Relaxed point defects in Lu4Al2O9 (P21/c)

Each is one defect in a periodic cell, named by the atoms that it adds and removes. Nearby atoms may have rearranged, and its site needn't be the most stable one. Unless it was free, the lattice is the bulk crystal's, which may come from another functional.

One O vacancy (Al16Lu32O71, charge +2), loosely relaxed in r2SCAN:
119
Lattice="-3.771 0 -10.4971 7.1852 -10.2669 0.005 -7.1852 -10.2669 -0.005" pbc="T T T"
O -4.225 -12.955 -10.448
O -4.356 -2.724 -10.301
O -1.302 -13.011 -10.054
O -8.471 -13.003 -10.031
Lu 0.761 -11.599 -9.893
Lu -6.466 -11.506 -9.871
Lu -2.868 -11.448 -9.601
Lu -2.909 -1.233 -9.624
O -8.207 -10.318 -9.354
O -0.981 -10.331 -9.351
O -4.707 -10.174 -9.374
O 2.481 -10.179 -9.339
O -8.243 -7.56 -9.285
O -1.038 -7.585 -9.257
Al -6.624 -6.889 -9.334
Al 0.573 -6.898 -9.306
Al -2.654 -6.918 -9.152
Al -2.678 -17.197 -9.13
O -6.475 -15.485 -8.862
Lu -4.614 -14.269 -8.85
O -6.504 -5.214 -8.883
O -2.757 -5.213 -8.937
O -2.855 -15.514 -8.786
Lu -4.591 -4.091 -8.45
Lu -1.08 -14.244 -8.233
Lu -1.085 -3.955 -8.198
O -6.182 -12.894 -8.121
O 0.966 -12.875 -8.085
O -6.108 -7.762 -7.906
O 1.119 -7.732 -7.87
O -3.274 -12.952 -7.831
O -3.134 -2.608 -7.834
O -3.032 -7.76 -7.654
O -3.016 -18.053 -7.638
Lu -8.14 -9.122 -7.535
Lu -1.018 -9.137 -7.529
Lu 2.544 -9.274 -7.29
Lu -4.654 -9.245 -7.301
O -2.762 -10.419 -6.937
O -6.463 -10.391 -6.823
O 0.69 -10.344 -6.789
O 4.47 -10.35 -6.831
Al -6.527 -12.102 -6.577
Al 0.564 -12.053 -6.588
O -1.063 -12.729 -6.506
O -1.041 -15.507 -6.419
Al -2.7 -12.087 -6.42
O -1.082 -5.241 -6.394
O -4.549 -5.041 -6.385
O -0.976 -2.466 -6.446
Al -2.592 -1.761 -6.403
Lu 0.672 -6.515 -6.06
Lu -6.323 -6.347 -6.145
Lu -2.88 -6.442 -5.86
Lu -2.609 -16.926 -5.814
O -0.762 -18.156 -5.641
O -0.774 -7.95 -5.648
O -4.895 -7.847 -5.46
O 2.385 -7.727 -5.452
O 1.085 -12.681 -5.055
O -5.989 -12.745 -5.045
O -3.036 -12.701 -4.809
O -2.992 -2.4 -4.827
Lu -0.974 -14.086 -4.682
Lu -0.955 -3.821 -4.626
Lu 2.561 -14.148 -4.385
O -2.799 -15.398 -4.221
O 0.86 -5.244 -4.218
O 0.758 -15.487 -4.125
Al -1.18 -8.528 -4.05
O -2.73 -5.059 -4.092
Al -1.097 -18.833 -4.049
O -2.711 -18.171 -3.98
Lu -4.609 -14.12 -4.046
O -2.766 -7.807 -4.023
Al -4.382 -8.468 -3.92
Al 2.818 -8.459 -3.915
O -8.214 -10.248 -3.715
O -4.486 -10.174 -3.726
O 2.673 -10.163 -3.725
O -1.055 -10.197 -3.64
Lu -6.324 -11.256 -3.194
Lu 0.867 -11.288 -3.202
Lu -2.791 -11.403 -2.983
Lu 4.383 -11.437 -2.987
O -0.783 -12.776 -2.921
O -0.709 -2.529 -2.845
O -0.584 -7.665 -2.668
O -0.58 -17.959 -2.639
O 2.297 -12.791 -2.591
O -4.862 -12.677 -2.488
O -4.757 -7.64 -2.419
O 2.468 -7.623 -2.409
Lu -2.692 -16.602 -2.295
Lu -2.719 -6.285 -2.259
Lu 0.826 -16.417 -2.062
Lu 0.819 -6.178 -2.043
O 2.738 -4.94 -1.782
O -1.035 -15.301 -1.57
O 2.72 -15.32 -1.554
O -0.99 -5.042 -1.608
Al -1.107 -13.586 -1.432
Al -1.11 -3.342 -1.345
Al 2.837 -13.631 -1.154
O 4.455 -12.953 -1.228
O -2.701 -12.935 -1.172
O -2.783 -10.169 -1.16
O 4.43 -10.181 -1.166
Al -4.316 -13.599 -1.107
O -6.273 -10.323 -1.134
O 0.942 -10.337 -1.115
Lu -0.869 -9.022 -0.857
Lu -0.875 -19.281 -0.82
Lu -4.544 -8.916 -0.624
Lu 2.673 -8.94 -0.618
O -2.471 -7.51 -0.424
O 4.697 -7.488 -0.417
O 0.555 -17.757 -0.181
O 0.598 -7.515 -0.207

One O vacancy (Al16Lu32O71, charge +1, atomic moments summing to 0.3 μB), loosely relaxed in r2SCAN:
119
Lattice="-3.771 0 -10.4971 7.1852 -10.2669 0.005 -7.1852 -10.2669 -0.005" pbc="T T T"
O -4.271 -13.01 -10.361
O -4.363 -2.724 -10.296
O -8.493 -13.007 -10.067
O -1.284 -13 -10.063
Lu 0.754 -11.597 -9.889
Lu -6.453 -11.538 -9.873
Lu -2.883 -11.478 -9.607
Lu -2.911 -1.23 -9.625
O -4.706 -10.181 -9.37
O -8.2 -10.33 -9.35
O -0.994 -10.333 -9.341
O 2.478 -10.176 -9.35
O -8.236 -7.573 -9.293
O -1.047 -7.584 -9.268
Al -6.624 -6.889 -9.336
Al 0.559 -6.885 -9.329
Al -2.666 -17.188 -9.151
Al -2.661 -6.918 -9.156
O -6.524 -15.454 -8.975
O -2.793 -15.49 -8.897
O -6.506 -5.213 -8.887
O -2.765 -5.212 -8.94
Lu -4.613 -14.33 -8.656
Lu -4.595 -4.097 -8.446
Lu -1.083 -14.23 -8.23
Lu -1.081 -3.95 -8.22
O -6.203 -12.881 -8.11
O 0.974 -12.871 -8.08
O -6.105 -7.754 -7.906
O 1.111 -7.71 -7.891
O -3.218 -12.907 -7.839
O -3.143 -2.604 -7.837
O -3.016 -18.031 -7.653
O -3.036 -7.75 -7.653
Lu -8.154 -9.107 -7.531
Lu -1.007 -9.109 -7.52
Lu -4.654 -9.242 -7.299
Lu 2.539 -9.247 -7.3
O -2.754 -10.383 -6.887
O -6.47 -10.375 -6.815
O 0.697 -10.337 -6.796
O 4.457 -10.343 -6.833
Al -6.548 -12.086 -6.573
Al 0.579 -12.044 -6.582
O -1.041 -12.716 -6.486
O -1.051 -15.488 -6.415
Al -2.67 -12.061 -6.412
O -1.063 -5.224 -6.406
O -4.547 -5.044 -6.384
O -0.992 -2.457 -6.45
Al -2.605 -1.756 -6.407
Lu 0.771 -6.433 -6.073
Lu -6.336 -6.349 -6.137
Lu -2.849 -6.438 -5.864
Lu -2.698 -16.843 -5.824
O -0.787 -18.135 -5.658
O -0.754 -7.905 -5.658
O -4.901 -7.851 -5.457
O 2.343 -7.805 -5.444
O -6.023 -12.708 -5.03
O 1.103 -12.674 -5.049
O -3.014 -12.692 -4.812
O -3.001 -2.395 -4.83
Lu -0.961 -14.082 -4.664
Lu -0.952 -3.815 -4.63
Lu 2.568 -14.159 -4.383
O -2.738 -15.376 -4.152
Lu -4.608 -14.156 -4.168
O 0.801 -5.239 -4.153
Al -1.12 -18.813 -4.071
O 0.77 -15.49 -4.121
Al -1.159 -8.522 -4.073
O -2.72 -5.06 -4.089
O -2.734 -18.145 -3.994
O -2.756 -7.813 -4.038
Al -4.372 -8.472 -3.923
Al 2.814 -8.481 -3.904
O -8.22 -10.231 -3.711
O -4.479 -10.176 -3.716
O -1.046 -10.198 -3.654
O 2.687 -10.183 -3.692
Lu -6.317 -11.268 -3.206
Lu 0.868 -11.298 -3.192
Lu -2.791 -11.422 -2.982
Lu 4.392 -11.447 -2.983
O -0.766 -12.788 -2.874
O -0.713 -2.53 -2.836
O -0.583 -17.961 -2.652
O -0.595 -7.672 -2.664
O 2.3 -12.805 -2.588
O -4.847 -12.712 -2.545
O -4.744 -7.648 -2.418
O 2.452 -7.641 -2.404
Lu -2.696 -16.602 -2.282
Lu -2.71 -6.302 -2.263
Lu 0.829 -16.427 -2.058
Lu 0.815 -6.175 -2.043
O 2.732 -4.972 -1.768
O -1.024 -15.319 -1.579
O 2.732 -15.33 -1.561
O -1 -5.051 -1.578
Al -1.108 -13.61 -1.377
Al -1.11 -3.349 -1.337
Al 2.844 -13.643 -1.155
O 4.458 -12.959 -1.228
O -2.708 -12.944 -1.179
O -2.779 -10.181 -1.16
O 4.423 -10.194 -1.163
Al -4.322 -13.614 -1.142
O -6.269 -10.338 -1.136
O 0.933 -10.349 -1.119
Lu -0.872 -9.029 -0.862
Lu -0.877 -19.292 -0.837
Lu -4.541 -8.933 -0.625
Lu 2.664 -8.949 -0.613
O -2.469 -7.517 -0.423
O 4.695 -7.516 -0.422
O 0.564 -17.783 -0.191
O 0.584 -7.527 -0.201

One Lu vacancy (Al16Lu31O72, charge -3), loosely relaxed in r2SCAN:
119
Lattice="-3.771 0 -10.4971 7.1852 -10.2669 0.005 -7.1852 -10.2669 -0.005" pbc="T T T"
O -4.414 -13.057 -10.287
O -4.247 -2.809 -10.336
O -1.39 -13.096 -10.139
O -8.429 -12.987 -10.047
Lu -6.406 -11.584 -9.909
Lu 0.704 -11.477 -9.919
Lu -2.883 -11.488 -9.762
Lu -2.891 -1.237 -9.658
O -8.181 -10.326 -9.335
O -4.703 -10.186 -9.322
O 2.526 -10.186 -9.301
Al -6.591 -6.87 -9.343
Al 0.557 -6.894 -9.314
O -8.2 -7.553 -9.193
O -1.046 -7.505 -9.222
Al -2.649 -6.898 -9.165
Al -2.629 -17.155 -9.145
O -1.024 -10.553 -9.131
O -2.769 -15.457 -8.929
O -6.506 -5.183 -8.924
O -6.492 -15.487 -8.769
O -2.741 -5.194 -8.803
Lu -4.582 -14.34 -8.424
Lu -4.59 -4.075 -8.449
Lu -1.082 -14.171 -8.24
Lu -1.047 -3.952 -8.198
O 0.963 -12.854 -8.12
O -6.205 -12.843 -8.072
O 1.117 -7.766 -7.893
O -6.023 -7.706 -7.924
O -3.172 -12.805 -7.847
O -3.194 -2.536 -7.827
O -3.051 -17.996 -7.665
O -3.041 -7.757 -7.662
Lu -0.99 -9.077 -7.59
Lu -8.173 -9.085 -7.51
Lu -4.628 -9.242 -7.293
Lu 2.542 -9.243 -7.251
O -6.486 -10.323 -6.802
O 4.476 -10.311 -6.774
O -2.758 -10.279 -6.686
O 0.732 -10.333 -6.742
Al -6.594 -12.024 -6.568
Al 0.591 -12.042 -6.601
O -1.022 -12.705 -6.463
O -1.015 -2.439 -6.458
O -1.085 -15.466 -6.425
O -4.528 -15.303 -6.363
Al -2.621 -11.982 -6.405
O -1.043 -5.181 -6.376
O -4.559 -5.046 -6.393
Al -2.618 -1.735 -6.385
Lu -6.36 -6.357 -6.149
Lu 0.849 -6.363 -6.142
Lu -2.8 -6.438 -5.915
Lu -2.823 -16.762 -5.812
O -0.799 -18.113 -5.683
O -0.74 -7.85 -5.689
O -4.953 -7.868 -5.445
O 2.359 -7.829 -5.444
O 1.128 -12.721 -5.09
O -6.048 -12.654 -5.049
O -3.005 -12.683 -4.835
O -3.006 -2.427 -4.832
Lu -0.985 -14.111 -4.639
Lu -0.962 -3.826 -4.601
Lu -4.622 -14.173 -4.389
Lu 2.568 -14.179 -4.378
O 0.761 -15.513 -4.155
Al -1.117 -18.856 -4.118
O -2.749 -15.365 -4.057
Al -1.149 -8.541 -4.138
O -2.758 -7.841 -4.105
O 0.763 -5.2 -4.122
O -2.728 -5.089 -4.131
O -2.709 -18.15 -3.961
O -8.211 -10.309 -3.931
Al -4.37 -8.504 -3.944
Al 2.817 -8.472 -3.871
O -1.068 -10.246 -3.833
O -4.481 -10.206 -3.708
O 2.687 -10.184 -3.727
Lu -6.326 -11.282 -3.183
Lu 0.85 -11.287 -3.222
Lu -2.76 -11.429 -3.004
Lu 4.397 -11.411 -2.981
O -0.754 -12.807 -2.878
O -0.752 -2.504 -2.831
O -0.432 -18.138 -2.691
O -0.63 -7.74 -2.666
O -4.914 -12.826 -2.583
O 2.323 -12.787 -2.623
O 2.402 -7.477 -2.535
O -4.698 -7.67 -2.44
Lu -2.712 -6.352 -2.32
Lu -2.848 -16.634 -2.191
Lu 0.803 -16.476 -2.104
Lu 0.801 -6.208 -1.997
O -0.994 -15.323 -1.675
O 2.717 -15.333 -1.704
O -1.075 -5.041 -1.678
O 2.695 -5.056 -1.452
Al -1.116 -13.633 -1.366
O -2.733 -12.955 -1.259
Al -1.13 -3.356 -1.346
Al 2.84 -13.669 -1.209
O 4.444 -12.987 -1.177
O 0.567 -10.598 -1.214
O 4.753 -10.307 -1.211
O -2.751 -10.182 -1.173
Al -4.347 -13.63 -1.146
O -6.229 -10.347 -1.123
Lu -0.854 -19.242 -0.766
Lu -0.832 -9.01 -0.8
Lu -4.506 -8.902 -0.595
O -2.185 -17.576 -0.351
O -2.571 -7.523 -0.448
O 0.738 -17.78 -0.219
O 0.271 -7.288 -0.105

One Lu vacancy (Al16Lu31O72, charge -2, atomic moments summing to 0.9 μB), loosely relaxed in r2SCAN:
119
Lattice="-3.771 0 -10.4971 7.1852 -10.2669 0.005 -7.1852 -10.2669 -0.005" pbc="T T T"
O -4.411 -13.055 -10.287
O -4.26 -2.796 -10.33
O -1.374 -13.071 -10.129
O -8.433 -12.987 -10.048
Lu -6.415 -11.589 -9.904
Lu 0.738 -11.497 -9.917
Lu -2.904 -11.501 -9.746
Lu -2.887 -1.237 -9.657
O -8.182 -10.325 -9.339
O -4.701 -10.184 -9.329
O 2.523 -10.18 -9.312
Al -6.595 -6.867 -9.34
Al 0.558 -6.889 -9.309
O -1.015 -10.52 -9.165
O -8.202 -7.554 -9.201
O -1.045 -7.523 -9.236
Al -2.651 -6.897 -9.161
Al -2.63 -17.152 -9.146
O -2.769 -15.453 -8.932
O -6.505 -5.18 -8.924
O -6.496 -15.485 -8.79
O -2.739 -5.197 -8.816
Lu -4.584 -14.343 -8.419
Lu -4.587 -4.078 -8.448
Lu -1.081 -14.187 -8.241
Lu -1.051 -3.946 -8.197
O 0.965 -12.854 -8.121
O -6.209 -12.849 -8.073
O 1.101 -7.764 -7.891
O -6.021 -7.704 -7.924
O -3.172 -12.805 -7.849
O -3.188 -2.542 -7.83
O -3.054 -17.994 -7.668
O -3.025 -7.757 -7.66
Lu -0.989 -9.062 -7.556
Lu -8.173 -9.085 -7.512
Lu -4.63 -9.239 -7.293
Lu 2.544 -9.238 -7.26
O -6.483 -10.324 -6.809
O 0.721 -10.338 -6.764
O 4.469 -10.312 -6.784
O -2.74 -10.285 -6.709
Al -6.593 -12.025 -6.572
Al 0.593 -12.047 -6.601
O -1.021 -12.708 -6.473
O -1.015 -2.436 -6.458
O -1.083 -15.468 -6.423
O -4.531 -15.305 -6.365
Al -2.619 -11.988 -6.405
O -1.041 -5.187 -6.382
O -4.56 -5.045 -6.39
Al -2.619 -1.735 -6.39
Lu -6.358 -6.362 -6.142
Lu 0.852 -6.36 -6.121
Lu -2.803 -6.43 -5.906
Lu -2.825 -16.758 -5.816
O -0.801 -18.116 -5.685
O -0.738 -7.854 -5.679
O -4.947 -7.872 -5.447
O 2.356 -7.842 -5.449
O -6.048 -12.652 -5.051
O 1.126 -12.715 -5.086
O -3 -12.683 -4.835
O -3.01 -2.421 -4.834
Lu -0.985 -14.11 -4.642
Lu -0.959 -3.826 -4.61
Lu -4.622 -14.169 -4.394
Lu 2.566 -14.183 -4.376
Al -1.119 -18.854 -4.119
O 0.757 -15.51 -4.149
O -2.747 -15.361 -4.056
Al -1.151 -8.54 -4.127
O -2.758 -7.838 -4.1
O 0.763 -5.199 -4.117
O -2.726 -5.081 -4.125
O -2.712 -18.149 -3.964
O -8.221 -10.307 -3.911
Al -4.37 -8.501 -3.939
Al 2.816 -8.473 -3.875
O -1.065 -10.245 -3.814
O -4.477 -10.204 -3.701
O 2.684 -10.184 -3.707
Lu -6.324 -11.287 -3.191
Lu 0.85 -11.299 -3.239
Lu -2.766 -11.435 -3.001
Lu 4.394 -11.425 -2.993
O -0.744 -12.819 -2.867
O -0.758 -2.506 -2.833
O -0.434 -18.134 -2.693
O -0.634 -7.735 -2.658
O -4.914 -12.827 -2.584
O 2.332 -12.779 -2.621
O 2.4 -7.476 -2.541
O -4.697 -7.664 -2.435
Lu -2.711 -6.345 -2.315
Lu -2.856 -16.627 -2.211
Lu 0.806 -16.473 -2.104
Lu 0.804 -6.2 -2.011
O 2.715 -15.323 -1.697
O -1.069 -5.043 -1.659
O -1.009 -15.341 -1.646
O 2.695 -5.057 -1.455
Al -1.123 -13.643 -1.358
O -2.734 -12.956 -1.256
Al -1.127 -3.355 -1.344
Al 2.842 -13.66 -1.203
O 4.448 -12.973 -1.178
O 0.574 -10.605 -1.207
O 4.734 -10.295 -1.204
O -2.745 -10.181 -1.169
Al -4.349 -13.63 -1.147
O -6.232 -10.345 -1.127
Lu -0.828 -19.247 -0.783
Lu -0.842 -9.002 -0.8
Lu -4.503 -8.903 -0.596
O -2.559 -7.522 -0.442
O 4.975 -7.338 -0.352
O 0.719 -17.776 -0.216
O 0.3 -7.308 -0.114

One Al vacancy (Al15Lu32O72, charge -3), loosely relaxed in r2SCAN:
119
Lattice="-3.771 0 -10.4971 7.1852 -10.2669 0.005 -7.1852 -10.2669 -0.005" pbc="T T T"
O -4.328 -13.023 -10.308
O -4.428 -2.703 -10.301
O -8.517 -12.994 -10.076
O -1.269 -13.024 -10.05
Lu -6.422 -11.593 -9.882
Lu 0.79 -11.581 -9.881
Lu -2.888 -11.502 -9.604
Lu -2.911 -1.211 -9.609
O -0.98 -10.34 -9.476
O -1.08 -7.557 -9.452
Al 0.528 -6.882 -9.401
O -8.183 -10.338 -9.324
O -4.73 -10.204 -9.334
O 2.529 -10.169 -9.321
Al -6.576 -6.87 -9.346
O -8.171 -7.572 -9.177
Al -2.668 -6.906 -9.196
Al -2.594 -17.158 -9.123
O -6.538 -15.452 -8.968
O -2.771 -15.462 -8.942
O -6.512 -5.185 -8.926
O -2.749 -5.2 -8.882
Lu -4.604 -14.39 -8.41
Lu -4.607 -4.108 -8.443
Lu -1.088 -14.224 -8.188
Lu -1.067 -3.951 -8.227
O -6.203 -12.865 -8.068
O 0.963 -12.882 -8.066
O 1.021 -7.735 -7.953
O -5.955 -7.677 -7.937
O -3.117 -12.911 -7.837
O -3.185 -2.599 -7.828
O -3.01 -18.026 -7.67
Lu -0.964 -9.035 -7.667
O -2.969 -7.751 -7.67
Lu -8.211 -9.106 -7.487
Lu -4.625 -9.228 -7.302
Lu 2.521 -9.161 -7.207
O -2.71 -10.379 -6.967
O 0.67 -10.329 -6.895
O 4.426 -10.35 -6.83
O -6.461 -10.334 -6.819
Al -6.594 -12.033 -6.565
Al 0.598 -12.017 -6.582
O -1.027 -2.428 -6.47
O -1.079 -15.484 -6.392
O -4.622 -15.239 -6.359
O -0.993 -12.72 -6.387
Al -2.608 -12.029 -6.415
O -1.071 -5.179 -6.403
O -4.569 -5.04 -6.398
Al -2.643 -1.757 -6.396
Lu -6.383 -6.371 -6.137
Lu 0.877 -6.41 -6.065
Lu -2.811 -6.435 -5.894
O -0.778 -18.159 -5.688
Lu -2.925 -16.891 -5.673
O -0.75 -7.902 -5.717
O 2.409 -7.756 -5.586
O -4.899 -7.84 -5.469
O 1.271 -12.536 -5.079
O -6.095 -12.649 -5.023
O -3.064 -12.651 -4.857
O -3.01 -2.386 -4.804
Lu -1.056 -14.174 -4.598
Lu -0.954 -3.813 -4.622
Lu 2.543 -14.152 -4.397
Lu -4.666 -14.164 -4.315
O 0.77 -15.509 -4.159
Al -1.101 -18.787 -4.066
O -2.806 -15.295 -4.074
Al -1.125 -8.542 -4.133
O -2.73 -7.823 -4.113
O 0.704 -5.22 -4.11
O -2.748 -5.054 -4.098
O -8.21 -10.267 -3.934
Al -4.355 -8.459 -3.942
O -2.589 -17.964 -3.81
O -4.459 -10.162 -3.773
O -1.039 -10.233 -3.76
Lu 0.868 -11.347 -3.176
Lu -6.305 -11.199 -3.208
Lu -2.786 -11.452 -3.001
Lu 4.528 -11.362 -3.03
O 2.716 -10.335 -3.027
O -0.85 -12.782 -2.882
O -0.666 -2.513 -2.808
O -0.146 -18.27 -2.708
O -0.637 -7.723 -2.659
O -4.803 -12.623 -2.608
O 1.934 -13.135 -2.512
O -4.625 -7.649 -2.419
Lu -2.7 -6.338 -2.285
Lu -2.918 -16.584 -2.229
Lu 0.856 -16.463 -2.083
O 2.455 -7.467 -2.015
Lu 0.783 -6.199 -2.016
O 2.573 -4.864 -1.778
O -0.974 -15.333 -1.694
O -1.076 -5.033 -1.563
O 2.786 -15.446 -1.435
Al -1.095 -13.643 -1.358
O 4.372 -12.95 -1.337
Al -1.175 -3.335 -1.348
Al -4.373 -13.537 -1.191
O -2.717 -12.989 -1.168
O -2.772 -10.215 -1.162
Al 2.797 -13.728 -1.132
O -6.208 -10.367 -1.101
O 0.764 -10.421 -1.088
O 4.713 -10.25 -1.146
Lu 2.71 -9.297 -1.109
Lu -0.77 -19.236 -0.773
Lu -0.907 -9.018 -0.815
Lu -4.497 -8.899 -0.586
O -2.566 -7.557 -0.437
O 4.954 -7.399 -0.422
O 0.744 -17.775 -0.192
O 0.216 -7.351 -0.092

One Al vacancy (Al15Lu32O72, charge -2, atomic moments summing to 0.9 μB), loosely relaxed in r2SCAN:
119
Lattice="-3.771 0 -10.4971 7.1852 -10.2669 0.005 -7.1852 -10.2669 -0.005" pbc="T T T"
O -4.319 -13.019 -10.29
O -4.441 -2.716 -10.311
O -8.519 -13.028 -10.085
O -1.25 -13.015 -10.055
Lu -6.423 -11.573 -9.878
Lu 0.773 -11.608 -9.881
Lu -2.906 -1.235 -9.671
Lu -2.891 -11.501 -9.591
O -0.98 -10.345 -9.45
O -1.058 -7.559 -9.361
Al -6.589 -6.881 -9.352
O -8.205 -10.342 -9.343
O -4.73 -10.202 -9.329
O 2.55 -10.172 -9.32
Al 0.546 -6.887 -9.338
Al -2.611 -17.157 -9.173
O -8.192 -7.571 -9.221
Al -2.656 -6.911 -9.168
O -6.526 -15.461 -8.905
O -2.766 -15.466 -8.932
O -6.491 -5.207 -8.893
O -2.741 -5.201 -8.862
Lu -4.599 -14.381 -8.423
Lu -4.593 -4.1 -8.437
Lu -1.075 -14.209 -8.195
Lu -1.056 -3.954 -8.22
O -6.2 -12.862 -8.075
O 0.962 -12.887 -8.061
O -6.021 -7.73 -7.936
O 1.071 -7.727 -7.874
O -3.104 -12.919 -7.826
O -3.192 -2.551 -7.839
O -3.034 -18.022 -7.715
O -2.99 -7.756 -7.651
Lu -0.967 -9.056 -7.629
Lu -8.179 -9.092 -7.515
Lu -4.629 -9.24 -7.3
Lu 2.561 -9.231 -7.271
O -2.712 -10.386 -6.949
O 0.696 -10.33 -6.891
O -6.47 -10.347 -6.801
O 4.463 -10.321 -6.762
Al -6.587 -12.051 -6.563
Al 0.61 -12.017 -6.575
O -1.023 -2.444 -6.468
O -1.06 -15.463 -6.409
O -4.596 -15.277 -6.357
O -0.981 -12.711 -6.377
Al -2.604 -12.038 -6.4
O -1.044 -5.191 -6.386
O -4.55 -5.034 -6.395
Al -2.63 -1.746 -6.392
Lu -6.364 -6.358 -6.157
Lu 0.831 -6.369 -6.053
Lu -2.815 -6.445 -5.877
Lu -2.883 -16.759 -5.832
O -0.784 -18.13 -5.699
O -0.744 -7.897 -5.691
O 2.461 -7.766 -5.557
O -4.873 -7.826 -5.486
O 1.293 -12.524 -5.074
O -6.084 -12.692 -5.027
O -3.053 -12.676 -4.844
O -2.987 -2.379 -4.794
Lu -1.028 -14.154 -4.591
Lu -0.943 -3.814 -4.609
Lu 2.555 -14.145 -4.398
Lu -4.631 -14.189 -4.278
O 0.775 -15.502 -4.176
Al -1.234 -18.774 -4.133
O -2.746 -15.336 -4.098
Al -1.116 -8.54 -4.107
O -2.726 -7.823 -4.063
O 0.731 -5.239 -4.103
O -2.741 -5.054 -4.095
O -2.83 -18.033 -4.044
Al -4.348 -8.475 -3.966
O -8.182 -10.204 -3.848
O -4.451 -10.18 -3.814
O -1.031 -10.233 -3.756
Lu 0.876 -11.346 -3.166
Lu -6.284 -11.23 -3.234
Lu -2.774 -11.445 -2.999
Lu 4.538 -11.368 -3.011
O 2.727 -10.34 -3.002
O -0.849 -12.769 -2.879
O -0.663 -2.509 -2.81
O -0.626 -17.987 -2.689
O -4.798 -12.641 -2.597
O -0.594 -7.725 -2.649
O 1.905 -13.162 -2.504
O -4.757 -7.683 -2.47
Lu -2.83 -16.662 -2.27
Lu -2.701 -6.324 -2.277
Lu 0.817 -16.424 -2.104
O 2.509 -7.48 -2.006
Lu 0.832 -6.21 -1.998
O 2.665 -4.887 -1.817
O -0.987 -15.3 -1.659
O -1.056 -5.045 -1.587
O 2.781 -15.464 -1.422
O 4.368 -12.972 -1.358
Al -1.175 -3.349 -1.36
Al -1.089 -13.614 -1.346
Al -4.335 -13.564 -1.194
O -2.705 -12.95 -1.155
O -6.23 -10.333 -1.152
O -2.775 -10.196 -1.168
Al 2.79 -13.74 -1.135
O 0.762 -10.426 -1.075
O 4.696 -10.261 -1.122
Lu 2.699 -9.303 -1.075
Lu -0.806 -19.228 -0.781
Lu -0.9 -9.011 -0.809
Lu -4.512 -8.897 -0.614
O -2.567 -7.549 -0.452
O 4.942 -7.405 -0.36
O 0.726 -17.771 -0.243
O 0.261 -7.364 -0.085

One interstitial O atom (Al16Lu32O73, charge -2), loosely relaxed in r2SCAN:
121
Lattice="-3.771 0 -10.4971 7.1852 -10.2669 0.005 -7.1852 -10.2669 -0.005" pbc="T T T"
O -4.391 -2.732 -10.27
O -4.507 -12.862 -10.16
O -8.437 -13.004 -10.093
O -1.229 -12.959 -9.959
Lu 0.71 -11.658 -9.884
Lu -6.395 -11.639 -9.899
Lu -2.896 -11.5 -9.594
Lu -2.908 -1.24 -9.641
O -8.21 -10.334 -9.325
O -1.012 -10.304 -9.322
O 2.501 -10.179 -9.342
O -4.678 -10.138 -9.333
O -8.249 -7.566 -9.309
O -1.045 -7.547 -9.261
Al -6.63 -6.882 -9.32
Al 0.565 -6.861 -9.34
Al -2.661 -6.897 -9.155
Al -2.677 -17.176 -9.127
O -6.488 -15.436 -8.968
O -6.523 -5.208 -8.854
O -2.772 -5.195 -8.913
O -2.747 -15.516 -8.677
Lu -4.587 -14.326 -8.42
Lu -4.606 -4.097 -8.387
Lu -1.065 -3.931 -8.227
Lu -1.066 -14.178 -8.112
O -6.216 -12.875 -8.027
O 0.965 -12.874 -8.018
O -6.096 -7.74 -7.901
O 1.114 -7.709 -7.911
O -3.105 -12.862 -7.777
O -3.174 -2.576 -7.828
O -3.029 -18.076 -7.66
O -3.043 -7.745 -7.666
Lu -8.186 -9.095 -7.506
Lu -0.989 -9.083 -7.508
Lu 2.519 -9.263 -7.299
Lu -4.652 -9.23 -7.275
O -6.482 -10.33 -6.782
O -2.721 -10.34 -6.802
O 0.68 -10.348 -6.772
O 4.432 -10.337 -6.763
Al -6.609 -12.025 -6.552
Al 0.62 -12.061 -6.497
O -1.031 -2.425 -6.476
O -4.62 -15.29 -6.39
O -1.034 -5.188 -6.438
O -4.514 -5.06 -6.356
Al -2.648 -1.757 -6.372
O -1.045 -15.467 -6.306
O -0.982 -12.726 -6.297
Al -2.581 -12.018 -6.332
Lu -6.335 -6.35 -6.095
Lu 0.821 -6.362 -6.095
Lu -2.838 -16.684 -5.936
Lu -2.799 -6.447 -5.863
O -0.733 -18.153 -5.664
O -0.798 -7.853 -5.67
O 2.238 -7.877 -5.455
O -4.905 -7.875 -5.424
O -6.114 -12.643 -5.006
O 1.305 -12.636 -5.025
O -3.066 -12.646 -4.783
O -2.935 -2.434 -4.785
Lu -0.953 -3.78 -4.633
Lu -1.007 -14.238 -4.384
Lu -4.649 -14.149 -4.38
O -2.877 -15.393 -4.179
Lu 2.647 -14.201 -4.216
Al -1.132 -18.773 -4.074
O -2.755 -18.1 -4.109
O 0.818 -15.497 -4.132
Al -1.156 -8.517 -4.091
O 0.761 -5.219 -4.104
O -2.6 -5.107 -4.144
O -2.769 -7.841 -4.021
Al -4.395 -8.474 -3.869
Al 2.824 -8.489 -3.944
O -1.041 -10.196 -3.717
O 2.761 -10.18 -3.704
O -8.19 -10.182 -3.616
O -4.485 -10.178 -3.607
Lu 0.912 -11.27 -3.247
Lu -6.307 -11.302 -3.138
Lu -2.728 -11.481 -2.943
Lu 4.37 -11.494 -2.907
O -0.705 -12.677 -2.838
O -0.758 -2.537 -2.776
O -0.58 -7.699 -2.661
O -0.643 -17.903 -2.636
O -4.856 -12.816 -2.556
O 2.401 -12.656 -2.591
O 2.428 -7.686 -2.433
O -4.767 -7.639 -2.365
Lu -2.742 -16.632 -2.333
Lu -2.641 -6.333 -2.296
O -1.223 -15.214 -2.081
Lu 0.833 -6.161 -2.052
Lu 0.817 -16.258 -2
O 2.944 -15.251 -1.967
O 2.73 -5.088 -1.563
O -0.982 -5.077 -1.521
Al -0.827 -13.649 -1.311
Al -1.194 -3.382 -1.291
Al -4.235 -13.675 -1.164
O -2.617 -13.01 -1.231
O 4.37 -13.023 -1.157
O 0.849 -14.285 -1.05
Al 2.561 -13.695 -1.139
O -6.256 -10.321 -1.099
O 0.939 -10.341 -1.108
O -2.74 -10.199 -1.133
O 4.425 -10.195 -1.118
Lu -0.874 -19.257 -0.856
Lu -0.85 -9.029 -0.83
Lu -4.487 -8.963 -0.623
Lu 2.667 -8.945 -0.599
O -2.463 -7.517 -0.403
O 4.679 -7.508 -0.428
O 0.47 -17.673 -0.158
O 0.588 -7.514 -0.193
